Relaxed crystal structures

Ti3MnFe2N (Fd-3m), relaxed in r2SCAN:
{"group": "Fd-3m", "origin": 2, "cell": {"a": 11.124}, "sites": [["Ti", "48f", 0.3156, 0.125, 0.125], ["Mn", "16d", 0.5, 0.5, 0.5], ["Fe", "32e", 0.294, 0.294, 0.294], ["N", "16c", 0, 0, 0]]}

Ti3CrFe2N (Fd-3m), relaxed in r2SCAN:
{"group": "Fd-3m", "origin": 2, "cell": {"a": 11.104}, "sites": [["Ti", "48f", 0.3139, 0.125, 0.125], ["Cr", "16d", 0.5, 0.5, 0.5], ["Fe", "32e", 0.2941, 0.2941, 0.2941], ["N", "16c", 0, 0, 0]]}

Ti3Fe3N (Fd-3m), relaxed in BEEF-vdW:
{"group": "Fd-3m", "origin": 2, "cell": {"a": 11.137}, "sites": [["Ti", "48f", 0.3157, 0.125, 0.125], ["Fe", "16d", 0.5, 0.5, 0.5], ["Fe", "32e", 0.2934, 0.2934, 0.2934], ["N", "16c", 0, 0, 0]]}

Ti3Mn2FeN (F-43m), relaxed in r2SCAN:
{"group": "F-43m", "cell": {"a": 11.181}, "sites": [["Ti", "24f", 0.1891, 0, 0], ["Ti", "24g", 0.5628, 0.25, 0.25], ["Mn", "16e", 0.3765, 0.3765, 0.3765], ["Mn", "16e", 0.1697, 0.1697, 0.1697], ["Fe", "16e", 0.5805, 0.5805, 0.5805], ["N", "16e", 0.875, 0.875, 0.875]]}

Ti3MnFe2N (F-43m), relaxed in r2SCAN:
{"group": "F-43m", "cell": {"a": 11.2}, "sites": [["Ti", "24f", 0.19, 0, 0], ["Ti", "24g", 0.5603, 0.25, 0.25], ["Fe", "16e", 0.3777, 0.3777, 0.3777], ["Mn", "16e", 0.1688, 0.1688, 0.1688], ["Fe", "16e", 0.5817, 0.5817, 0.5817], ["N", "16e", 0.8751, 0.8751, 0.8751]]}

Ti6CrFe5N2 (R-3m), relaxed in r2SCAN:
{"group": "R-3m", "cell": {"a": 7.885, "c": 19.362}, "sites": [["Ti", "18h", 0.1253, -0.1253, 0.1895], ["Ti", "18h", -0.1253, 0.1253, 0.0626], ["Fe", "3b", 0, 0, 0.5], ["Fe", "9e", 0.5, 0, 0], ["Cr", "6c", 0, 0, 0.2987], ["Fe", "18h", -0.1094, 0.1094, 0.4031], ["N", "3a", 0, 0, 0], ["N", "9d", 0.5, 0, 0.5]]}

Ti6VFe5N2 (R-3m), relaxed in r2SCAN:
{"group": "R-3m", "cell": {"a": 7.886, "c": 19.487}, "sites": [["Ti", "18h", 0.1255, -0.1255, 0.1887], ["Ti", "18h", -0.1252, 0.1252, 0.0627], ["Fe", "3b", 0, 0, 0.5], ["Fe", "9e", 0.5, 0, 0], ["V", "6c", 0, 0, 0.2997], ["Fe", "18h", -0.1091, 0.1091, 0.4036], ["N", "3a", 0, 0, 0], ["N", "9d", 0.5, 0, 0.5]]}

Ti6CrFe5N2 (P4mm), relaxed in r2SCAN:
{"group": "P4mm", "cell": {"a": 2.987, "c": 19.444}, "sites": [["N", "1a", 0, 0, 0], ["Ti", "1b", 0.5, 0.5, 0.006], ["Ti", "1a", 0, 0, 0.1064], ["N", "1b", 0.5, 0.5, 0.1125], ["Ti", "1b", 0.5, 0.5, 0.2177], ["Fe", "1a", 0, 0, 0.2898], ["Ti", "1b", 0.5, 0.5, 0.3686], ["Fe", "1a", 0, 0, 0.4538], ["Cr", "1b", 0.5, 0.5, 0.5249], ["Fe", "1a", 0, 0, 0.5987], ["Fe", "1b", 0.5, 0.5, 0.6667], ["Ti", "1a", 0, 0, 0.7456], ["Fe", "1b", 0.5, 0.5, 0.8243], ["Ti", "1a", 0, 0, 0.8947]]}

Ti6CrFe5N2 (Imma), relaxed in r2SCAN:
{"group": "Imma", "cell": {"a": 7.873, "b": 7.871, "c": 11.123}, "sites": [["Ti", "4e", 0, 0.25, 0.3134], ["Ti", "4e", 0, 0.25, 0.9351], ["Ti", "16j", 0.1888, 0.4402, 0.126], ["Cr", "4b", 0, 0, 0.5], ["Fe", "4d", 0.25, 0.25, 0.75], ["Fe", "8h", 0, 0.5873, 0.2959], ["Fe", "8i", 0.1604, 0.25, 0.5438], ["N", "4a", 0, 0, 0], ["N", "4c", 0.25, 0.25, 0.25]]}
